AgNaHI (P4mm)

This crystal was derived from KNaHI (P4mm; itself a randomly generated crystal) by replacing K by Ag.

Method
The geometry is from PBE (VASP, 520 eV cutoff) under symmetry constraints. Single-point runs followed with the hybrid HSE06@PBE (GPAW). Values from the machine-learned potential SevenNet-l3i5+D3(BJ) and revPBE (Quantum ESPRESSO) follow a separate relaxation.

Computing times, on virtual CPUs of a shared server
Method | k-points | One run
PBE (VASP) | 7×7×4 | not given
revPBE (Quantum ESPRESSO) | 7×7×4 | 92 s on 1 CPU
HSE06@PBE (GPAW) | 4×4×2 | not given
SevenNet-l3i5+D3(BJ) | n/a | under 1 s on 1 CPU
One run is the wall time to compute the 4-atom cell from scratch, at fixed geometry with those k-points, plus any analysis of its bands, orbitals and charges, which differs between methods.

A machine-learned potential finds that this structure, once disturbed, distorts and gains at least 370 meV per atom. Spin-orbit coupling is left out of the properties listed below, though the crystal holds I. The formation energy's elemental references include the I2 molecule.

Structure
data_AgNaHI
_symmetry_space_group_name_H-M 'P4mm'
_symmetry_Int_Tables_number 99
_cell_length_a 4.077
_cell_length_b 4.077
_cell_length_c 5.845
_cell_angle_alpha 90
_cell_angle_beta 90
_cell_angle_gamma 90
loop_
_atom_site_label
_atom_site_fract_x
_atom_site_fract_y
_atom_site_fract_z
H1 0 0 0.0162
Na1 0 0 0.3797
Ag1 0.5 0.5 0.0306
I1 0.5 0.5 0.5402

Na has 1 H at 2.12 and 4 I at 3.03 Å.

Properties
Band gap (eV): PBE gives 0.14, HSE06@PBE gives 0.96, revPBE gives 0.30
Formation energy (eV/atom): PBE gives −0.074, SevenNet-l3i5+D3(BJ) gives −0.042
Volume per atom (Å³): PBE gives 24.29, SevenNet-l3i5+D3(BJ) gives 23.49, revPBE gives 26.17
Harmonic-mean electron mass (m_e): revPBE gives 0.289
Harmonic-mean hole mass (m_e): revPBE gives 0.51
Highest TO phonon at Γ (cm⁻¹): PBE gives 846, SevenNet-l3i5+D3(BJ) gives 593

Stability
At 0 K, PBE finds it unstable, with imaginary vibration at the zone centre (down to 578i cm⁻¹).